Relaxed structures from a DFT study of the L12 Al3Sc(111) / 11 atomic planes of Ta-terminated rock-salt TaN(111) / L12 Al3Sc(111) junction

They can include metastable forms and reference structures, such as a clean host or a free molecule. Learned potentials proposed many of the starting structures, and made any amorphous part.

The stack (Al120N65Sc40Ta78), relaxed in r2SCAN under constraints:
303
Lattice="11.4422 0 0 -5.7211 9.9092 0 0 0 50" pbc="T T F"
Al 1.43 0.826 6.5
Al 4.291 0.826 6.5
Al 7.151 0.826 6.5
Al 10.012 0.826 6.5
Sc 0 3.303 6.5
Al 2.861 3.303 6.5
Sc 5.721 3.303 6.5
Al 8.582 3.303 6.5
Al -1.43 5.78 6.5
Al 1.43 5.78 6.5
Al 4.291 5.78 6.5
Al 7.151 5.78 6.5
Sc -2.861 8.258 6.5
Al 0 8.258 6.5
Sc 2.861 8.258 6.5
Al 5.721 8.258 6.5
Al 0 1.652 8.868
Sc 2.861 1.652 8.868
Al 5.721 1.652 8.868
Sc 8.582 1.652 8.868
Al -1.43 4.129 8.868
Al 1.43 4.129 8.868
Al 4.291 4.129 8.868
Al 7.151 4.129 8.868
Al -2.861 6.606 8.868
Sc 0 6.606 8.868
Al 2.861 6.606 8.868
Sc 5.721 6.606 8.868
Al -4.291 9.083 8.868
Al -1.43 9.083 8.868
Al 1.43 9.083 8.868
Al 4.291 9.083 8.868
Al 8.582 0.023 11.215
Al 7.142 2.486 11.248
Al -1.442 7.43 11.247
Al 1.414 7.419 11.213
Al 4.315 7.421 11.216
Sc 0.005 0.009 11.265
Al 2.859 0.005 11.268
Al -1.418 2.493 11.252
Al 1.438 2.48 11.266
Al 4.285 2.473 11.267
Al 5.728 4.95 11.263
Sc -2.858 4.953 11.292
Al 0.004 4.951 11.271
Sc 2.871 4.954 11.277
Al -4.28 7.432 11.257
Sc -0.011 9.905 11.251
Sc 2.87 8.248 13.48
Al 1.413 0.827 13.65
Al 7.128 0.808 13.561
Al 9.999 0.853 13.597
Al 1.472 5.759 13.62
Al -0.012 8.216 13.584
Al 5.73 8.283 13.591
Al 4.298 0.796 13.654
Sc 0.024 3.312 13.71
Al 2.878 3.312 13.654
Sc 5.717 3.272 13.704
Al 8.569 3.286 13.654
Al -1.415 5.771 13.677
Al 4.307 5.772 13.654
Al 7.162 5.781 13.654
Sc -2.872 8.26 13.704
Al 1.453 9.002 15.7
Al 4.229 9.163 15.777
Sc 8.409 1.608 15.935
Sc 5.829 6.724 15.946
Sc 2.823 1.645 15.981
Sc 0.121 6.515 15.976
Al 3.028 6.796 15.979
Al -1.514 4.092 16.087
Al 7.065 4.122 16.128
Al 5.628 1.421 16.222
Al -0.14 1.761 16.23
Al 4.41 4.157 16.18
Al 1.684 4.251 16.203
Al -2.773 6.626 16.155
Al -1.396 8.931 16.203
Al -4.479 9.244 16.212
Ta 8.494 4.887 18.304
Ta 1.354 9.517 18.317
Ta 0.09 4.164 18.423
Ta 4.55 8.461 18.351
Ta 4.064 0.384 18.512
Ta 9.527 1.879 18.55
Ta 3.169 3.309 18.486
Ta 5.383 5.499 18.502
Ta 2.189 6.361 18.483
Ta -3.873 7.877 18.489
Ta 1.066 1.035 18.58
Ta 6.396 2.59 18.55
Ta -0.886 7.247 18.563
N 10.576 0.336 19.501
N 7.693 1.157 19.635
N 2.754 8.327 19.578
N 4.6 2.115 19.723
N 1.387 2.959 19.733
N -1.651 3.741 19.744
N 6.846 4.494 19.737
N 3.453 5.086 19.65
N 0.483 5.796 19.726
N -2.649 6.533 19.69
N 5.922 7.4 19.738
N -0.261 9.084 19.74
N -3.326 9.604 19.737
Ta 4.04 6.898 20.713
Ta 1.039 7.649 20.714
Ta 2.746 1.59 20.801
Ta -0.388 2.253 20.828
Ta 8.015 3.043 20.805
Ta 4.979 3.984 20.77
Ta -2.007 8.293 20.873
Ta -5.172 9.336 20.859
Ta 9.034 0.142 21.019
Ta -1.252 5.53 21.032
Ta 5.972 0.915 21.071
Ta 1.857 4.638 21.133
Ta 7.207 6.208 21.135
N 4.06 0.283 22.087
N 3.329 3.271 22.091
N -0.015 4.025 22.06
N 5.283 5.643 22.097
N 2.355 6.608 22.148
N 4.59 8.54 22.074
N 1.506 9.348 22.092
N 1.052 1.146 22.191
N 9.38 2.074 22.22
N 6.278 2.852 22.191
N 8.474 4.76 22.17
N -0.568 7.391 22.213
N -3.78 8.163 22.186
Ta 10.576 0.535 23.284
Ta 7.607 1.374 23.257
Ta 3.53 5.11 23.308
Ta 0.552 5.902 23.313
Ta -2.439 6.717 23.272
Ta 5.984 7.323 23.34
Ta 4.589 2.013 23.394
Ta 1.488 3.083 23.388
Ta 6.708 4.558 23.524
Ta 2.883 8.344 23.494
Ta -0.234 9.145 23.511
Ta -1.538 3.758 23.567
Ta -3.335 9.841 23.568
N 4.153 6.887 24.53
N 1.042 7.673 24.519
N -5.222 9.217 24.539
N -0.232 2.272 24.579
N 8.05 3.15 24.581
N 4.872 3.884 24.567
N -1.983 8.443 24.632
N 8.925 0.367 24.735
N 6.029 1.124 24.742
N 2.826 1.873 24.661
N -1.105 5.708 24.717
N 7.38 6.447 24.749
N 1.955 4.855 24.752
Ta 4.177 0.471 25.721
Ta 1.165 1.037 25.808
Ta 0.133 4.203 25.755
Ta -2.868 4.986 25.769
Ta 5.548 5.709 25.75
Ta 4.435 8.763 25.756
Ta 1.423 9.546 25.831
Ta 2.44 6.762 25.912
Ta 9.473 2.12 25.966
Ta 6.352 2.918 25.965
Ta -0.55 7.433 26.028
Ta -3.784 8.266 25.96
Ta 3.257 3.592 26.058
N 10.798 0.644 27.044
N 1.436 2.903 27.045
N 5.84 7.545 27.042
N 7.568 1.449 27.072
N 4.61 2.15 27.129
N 3.784 5.513 27.134
N 0.711 5.934 27.092
N -2.406 6.85 27.097
N 2.565 0.169 27.231
N -1.517 4.079 27.189
N 6.942 4.82 27.215
N -0.294 9.343 27.23
N 2.852 8.528 27.253
Ta -0.356 2.574 28.216
Ta 8.166 3.309 28.234
Ta 5.108 4.096 28.155
Ta 2.087 4.682 28.31
Ta 1.015 7.869 28.255
Ta -4.965 9.345 28.287
Ta 9.042 0.492 28.377
Ta -2.049 8.632 28.37
Ta 2.862 1.974 28.485
Ta -1.003 5.781 28.513
Ta 7.316 6.571 28.463
Ta 4.185 7.224 28.487
Ta 5.94 1.126 28.583
N 1.011 1.336 29.485
N 0.191 4.302 29.52
N -2.835 5.095 29.529
N 5.553 5.828 29.537
N 2.385 6.581 29.528
N 4.641 9.111 29.53
N 1.55 9.66 29.542
N 9.54 2.283 29.619
N 6.489 3.002 29.561
N 4.211 0.557 29.717
N 3.531 3.733 29.656
N -0.719 7.644 29.704
N -3.638 8.507 29.816
Ta 7.856 1.573 30.729
Ta 0.608 6.218 30.725
Ta 5.904 7.76 30.691
Ta 10.818 0.919 30.799
Ta 4.806 2.483 30.825
Ta 1.624 3.284 30.766
Ta 3.809 5.502 30.831
Ta -2.584 6.923 30.755
Ta 2.898 8.429 30.755
Ta 2.413 0.417 30.921
Ta 6.856 4.651 30.865
Ta -1.496 3.929 30.965
Ta -0.061 9.199 30.985
Al 1.33 7.407 33.047
Al 9.705 2.204 33.124
Al 5.263 4.545 33.086
Al 2.53 4.646 33.091
Al 7.091 7.039 33.066
Al 5.712 9.458 33.067
Al 2.635 9.794 33.052
Al -0.118 4.683 33.158
Al 8.466 4.716 33.184
Al 3.903 2.018 33.297
Sc 1.099 2.077 33.336
Sc 6.814 2.278 33.324
Sc 4.13 7.159 33.298
Sc -1.456 7.191 33.365
Al -3.006 9.543 33.492
Al -0.24 9.714 33.587
Sc 9.816 0.544 35.569
Al -0.216 3.022 35.635
Al 2.636 3.034 35.625
Al 8.363 3.033 35.607
Al -1.624 5.515 35.632
Sc 1.226 5.534 35.573
Al 4.065 5.494 35.632
Sc 6.922 5.489 35.575
Al 2.648 8.008 35.626
Al 5.53 7.976 35.634
Al 1.216 0.518 35.686
Al 6.955 0.588 35.705
Al 5.471 3.045 35.669
Al -3.054 7.952 35.688
Al -0.183 7.997 35.73
Sc 4.074 0.559 35.8
Al -0.218 1.372 38.024
Al 8.387 1.375 38.035
Sc -1.64 3.852 37.993
Al 1.216 3.856 38.021
Sc 4.072 3.85 38.007
Al 6.941 3.855 38.015
Al -3.079 6.312 38.031
Al -0.198 6.319 38.036
Al 2.659 6.332 38.015
Al 5.505 6.326 38.017
Sc -4.503 8.796 38.017
Sc 1.235 8.809 38.033
Al 4.086 8.8 38.014
Al 2.629 1.383 38.065
Al 5.53 1.385 38.071
Al -1.638 8.783 38.069
Sc 1.223 2.199 40.414
Al 4.084 2.199 40.414
Sc 6.944 2.199 40.414
Al 9.805 2.199 40.414
Al -0.207 4.676 40.414
Al 2.654 4.676 40.414
Al 5.514 4.676 40.414
Al 8.375 4.676 40.414
Sc -1.637 7.153 40.414
Al 1.223 7.153 40.414
Sc 4.084 7.153 40.414
Al 6.944 7.153 40.414
Al -3.068 9.631 40.414
Al -0.207 9.631 40.414
Al 2.654 9.631 40.414
Al 5.514 9.631 40.414
Al 1.223 0.547 42.782
Sc 4.084 0.547 42.782
Al 6.944 0.547 42.782
Sc 9.805 0.547 42.782
Al -0.207 3.025 42.782
Al 2.654 3.025 42.782
Al 5.514 3.025 42.782
Al 8.375 3.025 42.782
Al -1.637 5.502 42.782
Sc 1.223 5.502 42.782
Al 4.084 5.502 42.782
Sc 6.944 5.502 42.782
Al -3.068 7.979 42.782
Al -0.207 7.979 42.782
Al 2.654 7.979 42.782
Al 5.514 7.979 42.782

The stack (Al120N65Sc40Ta78), relaxed in r2SCAN under constraints:
303
Lattice="11.4422 0 0 -5.7211 9.9092 0 0 0 50" pbc="T T F"
Al 1.066 0.945 6.5
Sc 3.927 0.945 6.5
Al 6.787 0.945 6.5
Sc 9.648 0.945 6.5
Al -0.364 3.423 6.5
Al 2.497 3.423 6.5
Al 5.357 3.423 6.5
Al 8.218 3.423 6.5
Al -1.794 5.9 6.5
Sc 1.066 5.9 6.5
Al 3.927 5.9 6.5
Sc 6.787 5.9 6.5
Al -3.225 8.377 6.5
Al -0.364 8.377 6.5
Al 2.497 8.377 6.5
Al 5.357 8.377 6.5
Al -0.364 1.771 8.868
Al 2.497 1.771 8.868
Al 5.357 1.771 8.868
Al 8.218 1.771 8.868
Sc -1.794 4.248 8.868
Al 1.066 4.248 8.868
Sc 3.927 4.248 8.868
Al 6.787 4.248 8.868
Al -3.225 6.726 8.868
Al -0.364 6.726 8.868
Al 2.497 6.726 8.868
Al 5.357 6.726 8.868
Sc -4.655 9.203 8.868
Al -1.794 9.203 8.868
Sc 1.066 9.203 8.868
Al 3.927 9.203 8.868
Al 2.512 0.124 11.245
Al 8.199 0.105 11.216
Al 11.1 0.111 11.214
Sc 1.072 2.611 11.249
Al 9.648 2.619 11.213
Al -0.357 5.089 11.248
Al 5.351 0.119 11.261
Al 3.929 2.605 11.267
Sc 6.784 2.589 11.277
Al 2.504 5.076 11.269
Al 5.357 5.068 11.266
Al 8.215 5.075 11.27
Al 1.064 7.543 11.261
Sc 3.934 7.545 11.266
Al 6.796 7.536 11.253
Sc -1.795 7.551 11.291
Sc 9.637 0.943 13.48
Al 1.067 0.974 13.551
Al 8.182 3.398 13.621
Al -0.395 3.459 13.572
Al 3.94 5.917 13.649
Al 2.523 8.359 13.6
Al 5.387 8.377 13.604
Al 6.774 0.939 13.655
Sc 3.905 0.964 13.703
Al 2.469 3.432 13.66
Al 5.358 3.405 13.65
Al -1.806 5.894 13.678
Sc 1.078 5.909 13.716
Sc 6.788 5.876 13.707
Al -3.225 8.395 13.651
Al -0.364 8.369 13.656
Al -0.434 1.798 15.679
Al 4.049 9.238 15.808
Sc 1.125 9.057 15.95
Sc -4.584 9.381 15.928
Al 8.303 1.547 15.971
Sc -1.919 4.185 15.974
Sc 3.945 4.297 15.982
Al -0.414 6.657 16.149
Al -3.22 6.811 16.1
Al -1.743 9.277 16.133
Al 5.33 1.649 16.175
Al 2.339 1.989 16.237
Al 6.779 3.968 16.196
Al 0.924 4.321 16.234
Al 2.752 6.831 16.213
Al 5.529 6.796 16.216
Ta 0.029 1.617 18.278
Ta -1.8 7.677 18.317
Ta 5.197 3.152 18.448
Ta 7.477 5.378 18.431
Ta 3.21 9.282 18.373
Ta 6.023 0.151 18.51
Ta 2.966 0.719 18.54
Ta 8.34 2.506 18.469
Ta 2.212 3.827 18.54
Ta 1.236 6.956 18.473
Ta 6.506 8.236 18.524
Ta -0.802 4.685 18.583
Ta 4.293 6.091 18.572
N 4.616 8.098 19.494
N 1.125 0.351 19.595
N 9.709 1.02 19.578
N 6.607 2.037 19.606
N 3.552 2.443 19.743
N 0.498 3.226 19.741
N 8.72 4.224 19.735
N 5.798 4.826 19.746
N 2.497 5.696 19.734
N -0.58 6.514 19.69
N -3.488 7.1 19.763
N 1.676 8.564 19.802
N -1.325 9.326 19.755
Ta -1.364 2.805 20.72
Ta 7.812 0.576 20.78
Ta 3.897 4.336 20.78
Ta 6.035 6.731 20.82
Ta -3.191 9.017 20.823
Ta 5.065 1.232 20.927
Ta 0.735 5.14 20.859
Ta 5.327 9.578 20.896
Ta 3.186 7.393 20.988
Ta 1.8 1.94 21.067
Ta 7.091 3.554 21.125
Ta -2.167 5.836 21.087
Ta -0.095 8.017 21.096
N 3.491 9.32 22.018
N 3.312 0.639 22.15
N -0.114 1.542 22.124
N 8.54 2.167 22.145
N 5.17 3.112 22.131
N 2.17 3.913 22.068
N 7.343 5.492 22.092
N -2.002 7.731 22.127
N -0.805 4.402 22.202
N 4.449 5.945 22.199
N 1.415 6.764 22.208
N 6.599 8.3 22.217
N 0.499 9.748 22.236
Ta 1.375 0.278 23.234
Ta 6.61 1.749 23.219
Ta 3.365 2.457 23.325
Ta 8.767 4.05 23.302
Ta -0.515 6.383 23.31
Ta 4.686 7.878 23.341
Ta 1.966 8.556 23.384
Ta 9.687 0.923 23.542
Ta 0.599 3.228 23.483
Ta 5.816 4.762 23.539
Ta 2.733 5.513 23.548
Ta -3.5 7.004 23.556
Ta -1.299 9.258 23.552
N 4.898 1.296 24.53
N 7.795 0.409 24.639
N -1.252 2.829 24.562
N 4.077 4.03 24.648
N 0.786 5.129 24.562
N 6.092 6.724 24.623
N -3.225 8.906 24.622
N 5.442 9.575 24.607
N 1.789 1.805 24.744
N 7.132 3.306 24.689
N -2.087 5.664 24.71
N 0.165 7.982 24.686
N 3.022 7.284 24.793
Ta 2.195 3.753 25.704
Ta 7.43 5.226 25.717
Ta 4.437 5.916 25.733
Ta 8.576 2.059 25.842
Ta -1.789 7.594 25.758
Ta 3.607 9.111 25.788
Ta 3.267 0.626 25.9
Ta -0.039 1.432 25.948
Ta 0.308 9.819 25.904
Ta 5.378 2.857 26.036
Ta -0.768 4.452 26.014
Ta 1.293 6.661 26.07
Ta 6.622 8.343 26.059
N 1.457 0.323 27.137
N 6.824 1.536 27.134
N 3.418 2.456 27.087
N 0.683 3.096 27.139
N 8.77 3.971 27.085
N 5.746 4.816 27.148
N 2.789 5.347 27.149
N -0.582 6.387 27.133
N -3.431 6.864 27.109
N 4.722 7.672 27.137
N 1.768 8.601 27.104
N 9.605 0.739 27.232
N -1.306 9.152 27.262
Ta -1.226 2.62 28.149
Ta 0.823 4.954 28.211
Ta 5.406 9.466 28.237
Ta 4.885 1.195 28.252
Ta 6.962 3.366 28.293
Ta -3.189 8.703 28.313
Ta 4.072 4.05 28.414
Ta 6.227 6.585 28.406
Ta 2.933 7.185 28.383
Ta -2.092 5.669 28.496
Ta 0.101 7.965 28.525
Ta 7.893 0.294 28.591
Ta 1.84 1.909 28.588
N 8.482 2.175 29.514
N -0.786 4.247 29.548
N 7.564 5.133 29.512
N 4.361 5.95 29.531
N 3.627 8.993 29.529
N 3.193 0.573 29.601
N -0.01 1.409 29.565
N 2.155 3.748 29.585
N -1.771 7.578 29.615
N 5.48 2.764 29.693
N 1.262 6.435 29.676
N 6.567 8.443 29.692
N 0.309 9.799 29.678
Ta 5.812 4.753 30.686
Ta -3.641 7.03 30.726
Ta 1.78 8.297 30.685
Ta 9.763 0.827 30.848
Ta 3.666 2.554 30.77
Ta 8.827 3.864 30.829
Ta -0.597 6.1 30.791
Ta 4.805 7.712 30.77
Ta 1.404 0.262 30.885
Ta 6.835 1.539 30.864
Ta 2.695 5.377 30.908
Ta 0.452 3.137 30.962
Ta -1.33 9.258 30.98
Al 4.46 4.149 33.04
Al 7.245 4.109 33.051
Al -1.092 4.324 33.113
Al -2.39 6.689 33.111
Al 3.179 6.935 33.06
Al 4.565 9.204 33.103
Al 1.666 9.433 33.133
Al 0.224 1.552 33.182
Al 1.744 4.241 33.229
Al -3.819 8.932 33.172
Al 5.831 1.733 33.339
Sc 6.016 6.612 33.275
Sc 0.428 6.834 33.346
Sc 3.008 1.605 33.376
Sc 8.846 1.892 33.391
Al -1.107 9.183 33.627
Al 10.282 0.91 35.647
Sc 0.255 3.382 35.573
Al 3.103 3.388 35.622
Sc 5.97 3.417 35.62
Al 7.422 5.841 35.613
Al -1.158 5.865 35.618
Al 4.525 5.878 35.589
Al 5.98 8.348 35.586
Sc 3.111 8.367 35.596
Al 1.664 0.884 35.701
Al 4.518 0.928 35.735
Al 7.386 0.931 35.671
Al 8.838 3.424 35.694
Al 1.691 5.891 35.665
Sc -2.625 8.307 35.731
Al 0.27 8.355 35.74
Sc 0.249 0.074 38.01
Sc 5.981 0.099 38.043
Al 8.839 0.093 38.029
Al -1.172 2.571 38.022
Al 1.68 2.567 38.014
Al 4.553 2.58 38.046
Al 7.412 2.575 38.041
Al 0.263 5.044 38.014
Sc 3.119 5.044 37.994
Sc -2.604 5.056 38.008
Al 5.975 5.057 38.018
Al -4.054 7.508 38.044
Al 4.55 7.517 38.012
Al 3.111 0.089 38.068
Al -1.162 7.518 38.055
Al 1.704 7.524 38.054
Al 0.254 1.743 40.414
Sc 3.115 1.743 40.414
Al 5.975 1.743 40.414
Sc 8.836 1.743 40.414
Al -1.176 4.22 40.414
Al 1.685 4.22 40.414
Al 4.545 4.22 40.414
Al 7.406 4.22 40.414
Al -2.606 6.697 40.414
Sc 0.254 6.697 40.414
Al 3.115 6.697 40.414
Sc 5.975 6.697 40.414
Al -4.037 9.175 40.414
Al -1.176 9.175 40.414
Al 1.685 9.175 40.414
Al 4.545 9.175 40.414
Al 1.685 0.917 42.782
Al 4.545 0.917 42.782
Al 7.406 0.917 42.782
Al 10.266 0.917 42.782
Sc 0.254 3.394 42.782
Al 3.115 3.394 42.782
Sc 5.975 3.394 42.782
Al 8.836 3.394 42.782
Al -1.176 5.872 42.782
Al 1.685 5.872 42.782
Al 4.545 5.872 42.782
Al 7.406 5.872 42.782
Sc -2.606 8.349 42.782
Al 0.254 8.349 42.782
Sc 3.115 8.349 42.782
Al 5.975 8.349 42.782

The stack (Al120N65Sc40Ta78), relaxed in r2SCAN under constraints:
303
Lattice="11.4422 0 0 -5.7211 9.9092 0 0 0 50" pbc="T T F"
Al 1.066 0.945 6.5
Sc 3.927 0.945 6.5
Al 6.787 0.945 6.5
Sc 9.648 0.945 6.5
Al -0.364 3.423 6.5
Al 2.497 3.423 6.5
Al 5.357 3.423 6.5
Al 8.218 3.423 6.5
Al -1.794 5.9 6.5
Sc 1.066 5.9 6.5
Al 3.927 5.9 6.5
Sc 6.787 5.9 6.5
Al -3.225 8.377 6.5
Al -0.364 8.377 6.5
Al 2.497 8.377 6.5
Al 5.357 8.377 6.5
Al -0.364 1.771 8.868
Al 2.497 1.771 8.868
Al 5.357 1.771 8.868
Al 8.218 1.771 8.868
Sc -1.794 4.248 8.868
Al 1.066 4.248 8.868
Sc 3.927 4.248 8.868
Al 6.787 4.248 8.868
Al -3.225 6.726 8.868
Al -0.364 6.726 8.868
Al 2.497 6.726 8.868
Al 5.357 6.726 8.868
Sc -4.655 9.203 8.868
Al -1.794 9.203 8.868
Sc 1.066 9.203 8.868
Al 3.927 9.203 8.868
Al 2.511 0.124 11.246
Al 8.2 0.104 11.216
Al 11.101 0.109 11.213
Sc 1.071 2.61 11.247
Al 9.648 2.618 11.211
Al -0.357 5.087 11.247
Al 5.351 0.117 11.261
Al 3.929 2.604 11.266
Sc 6.785 2.587 11.273
Al 2.505 5.074 11.268
Al 5.357 5.065 11.265
Al 8.216 5.074 11.268
Al 1.063 7.541 11.257
Sc 3.934 7.543 11.263
Al 6.797 7.535 11.25
Sc -1.795 7.551 11.287
Sc 9.639 0.944 13.481
Al 1.066 0.978 13.552
Al 5.359 3.406 13.641
Al 8.184 3.399 13.612
Al -0.391 3.455 13.577
Al 3.943 5.915 13.645
Al -3.225 8.398 13.648
Al -0.364 8.371 13.646
Al 2.521 8.359 13.59
Al 5.392 8.378 13.591
Al 6.775 0.94 13.656
Sc 3.904 0.966 13.708
Al 2.472 3.435 13.651
Al -1.804 5.895 13.673
Sc 1.079 5.911 13.713
Sc 6.792 5.876 13.707
Al -0.446 1.787 15.699
Al 4.038 9.21 15.785
Sc 1.118 9.04 15.944
Sc -4.591 9.38 15.921
Al 8.294 1.528 15.974
Sc -1.92 4.182 15.961
Sc 3.953 4.291 15.981
Al -3.216 6.825 16.101
Al -1.746 9.29 16.131
Al 5.336 1.652 16.178
Al 2.345 1.989 16.242
Al 6.783 3.971 16.195
Al 0.928 4.317 16.223
Al -0.405 6.645 16.158
Al 2.739 6.804 16.221
Al 5.53 6.793 16.214
Ta 0.093 1.669 18.305
Ta -1.788 7.705 18.314
Ta 8.338 2.526 18.448
Ta 5.227 3.173 18.445
Ta 7.49 5.385 18.424
Ta 3.2 9.342 18.356
Ta 6.043 0.187 18.513
Ta 2.239 3.852 18.523
Ta 1.249 6.96 18.5
Ta 6.518 8.249 18.524
Ta 3.002 0.763 18.569
Ta -0.791 4.709 18.561
Ta 4.321 6.118 18.592
N 4.61 8.143 19.456
N 1.091 0.299 19.578
N 9.709 1.049 19.561
N 6.624 2.066 19.632
N 0.499 3.273 19.741
N 8.739 4.25 19.73
N 2.521 5.695 19.742
N -0.578 6.525 19.661
N 3.575 2.492 19.758
N 5.815 4.844 19.751
N -3.458 7.137 19.761
N 1.714 8.589 19.802
N -1.263 9.358 19.769
Ta -1.372 2.828 20.709
Ta 7.812 0.604 20.792
Ta 3.924 4.365 20.806
Ta 6.057 6.747 20.821
Ta -3.136 9.068 20.783
Ta 0.747 5.175 20.865
Ta 5.296 9.553 20.916
Ta 5.08 1.281 20.97
Ta 1.768 1.909 21.022
Ta 3.228 7.392 20.988
Ta -0.041 8.012 21.047
Ta 7.103 3.611 21.14
Ta -2.129 5.876 21.072
N 2.123 3.841 22.021
N 3.485 9.323 22.048
N -0.156 1.518 22.061
N 7.391 5.56 22.068
N -1.9 7.804 22.111
N 3.313 0.732 22.211
N 8.536 2.181 22.157
N 5.207 3.157 22.155
N -0.801 4.396 22.205
N 4.463 5.955 22.249
N 1.462 6.775 22.223
N -4.761 8.375 22.188
N 0.562 9.741 22.235
Ta 6.624 1.759 23.235
Ta 1.382 0.359 23.267
Ta 8.749 4.07 23.306
Ta -0.486 6.385 23.317
Ta 4.764 7.892 23.324
Ta 3.466 2.656 23.394
Ta 0.541 3.125 23.446
Ta 5.93 4.786 23.521
Ta 2.689 5.349 23.537
Ta -3.36 7.053 23.502
Ta 2.02 8.554 23.469
Ta 9.755 0.943 23.561
Ta -1.198 9.303 23.558
N 4.887 1.29 24.534
N -1.326 2.878 24.533
N 0.776 5.049 24.544
N 6.216 6.731 24.526
N 7.886 0.541 24.631
N -3.129 8.905 24.603
N 5.505 9.513 24.645
N 7.175 3.321 24.744
N -2.058 5.665 24.71
N 3.219 7.101 24.733
N 0.268 7.938 24.7
N 1.985 1.849 24.76
N 4.204 4.185 24.772
Ta -1.654 7.571 25.748
Ta 3.603 9.048 25.693
Ta 0.06 1.473 25.75
Ta 2.27 3.781 25.798
Ta 7.486 5.257 25.76
Ta 0.445 9.822 25.848
Ta 4.741 5.977 25.925
Ta 3.309 0.556 25.951
Ta 8.632 2.148 25.965
Ta 5.412 2.738 26.005
Ta -0.733 4.389 25.995
Ta 1.483 6.58 26.011
Ta -4.718 8.257 26.04
N 1.423 0.255 27.048
N 3.494 2.463 27.075
N 8.864 4.116 27.068
N -0.451 6.284 27.121
N 4.773 7.786 27.102
N 1.865 8.528 27.07
N 9.868 0.702 27.172
N 6.891 1.565 27.205
N 0.694 3.035 27.175
N 5.941 4.553 27.215
N 2.995 5.341 27.198
N -3.249 6.922 27.17
N -1.042 9.091 27.251
Ta -1.224 2.632 28.189
Ta 1.035 4.946 28.201
Ta 6.292 6.531 28.214
Ta 4.972 1.16 28.264
Ta -2.933 8.826 28.286
Ta 3.075 7.175 28.411
Ta 5.578 9.35 28.362
Ta 8.103 0.24 28.507
Ta 1.979 1.739 28.521
Ta 7.399 3.356 28.459
Ta 4.206 4.003 28.46
Ta 0.265 7.833 28.518
Ta -1.985 5.644 28.575
N 0.075 1.352 29.5
N 2.286 3.618 29.544
N 4.584 5.928 29.536
N 8.686 1.958 29.615
N 5.665 2.747 29.613
N -0.613 4.249 29.559
N 7.582 5.267 29.558
N -4.517 8.17 29.631
N 3.804 8.969 29.568
N 0.54 9.703 29.558
N 3.456 0.428 29.7
N 1.471 6.413 29.73
N -1.621 7.486 29.674
Ta 3.83 2.354 30.727
Ta 8.901 3.788 30.716
Ta 1.558 0.202 30.765
Ta 6.896 1.415 30.812
Ta 0.596 3.071 30.846
Ta 5.914 4.598 30.787
Ta 2.914 5.251 30.813
Ta 5.101 7.702 30.776
Ta 2.088 8.271 30.754
Ta -0.297 5.995 30.851
Ta -3.405 6.918 30.931
Ta 9.933 0.777 30.972
Ta -0.986 9.14 30.978
Al 2.682 1.567 33.075
Al 5.427 1.582 33.068
Al 7.23 4.037 33.083
Al 1.419 4.383 33.102
Al 5.88 6.422 33.068
Al 2.865 6.761 33.09
Al -0.008 1.566 33.174
Al 8.565 1.71 33.173
Al 4.217 9.057 33.18
Sc -1.323 4.145 33.317
Sc 4.233 4.124 33.315
Sc -4.342 8.914 33.342
Al -0.059 6.784 33.403
Sc 1.315 9.228 33.353
Al -2.731 6.583 33.49
Al -1.531 9.049 33.595
Al 8.548 0.002 35.643
Sc 1.404 2.494 35.593
Al 4.25 2.454 35.647
Sc 7.109 2.467 35.591
Al 9.999 2.477 35.624
Al 5.717 4.942 35.642
Sc 4.287 7.409 35.587
Al 5.697 9.887 35.628
Al 5.677 0.011 35.733
Al 8.571 4.926 35.677
Al 0.006 4.97 35.68
Al 2.834 4.967 35.659
Al 1.421 7.437 35.659
Al 7.129 7.385 35.709
Al -2.926 9.903 35.72
Sc -1.453 7.422 35.822
Al 1.395 0.839 38.048
Sc 4.258 0.833 38.044
Al 7.131 0.836 38.044
Sc 9.988 0.823 38.004
Al -0.024 3.298 38.03
Al 2.836 3.309 38.032
Al 5.689 3.303 38.028
Al 8.552 3.291 38.041
Sc 1.408 5.782 38.026
Al 4.265 5.772 38.03
Sc 7.125 5.765 38.035
Al 2.847 8.254 38.038
Al 5.686 8.251 38.037
Al -1.456 5.752 38.082
Al -2.91 8.264 38.083
Al -0.007 8.269 38.082
Al -0.025 1.65 40.427
Al 2.835 1.65 40.427
Al 5.696 1.65 40.427
Al 8.556 1.65 40.427
Sc -1.456 4.127 40.427
Al 1.405 4.127 40.427
Sc 4.265 4.127 40.427
Al 7.126 4.127 40.427
Al -2.886 6.604 40.427
Al -0.025 6.604 40.427
Al 2.835 6.604 40.427
Al 5.696 6.604 40.427
Sc -4.316 9.082 40.427
Al -1.456 9.082 40.427
Sc 1.405 9.082 40.427
Al 4.265 9.082 40.427
Sc 1.405 2.475 42.795
Al 4.265 2.475 42.795
Sc 7.126 2.475 42.795
Al 9.986 2.475 42.795
Al -0.025 4.953 42.795
Al 2.835 4.953 42.795
Al 5.696 4.953 42.795
Al 8.556 4.953 42.795
Sc -1.456 7.43 42.795
Al 1.405 7.43 42.795
Sc 4.265 7.43 42.795
Al 7.126 7.43 42.795
Al -2.886 9.907 42.795
Al -0.025 9.907 42.795
Al 2.835 9.907 42.795
Al 5.696 9.907 42.795
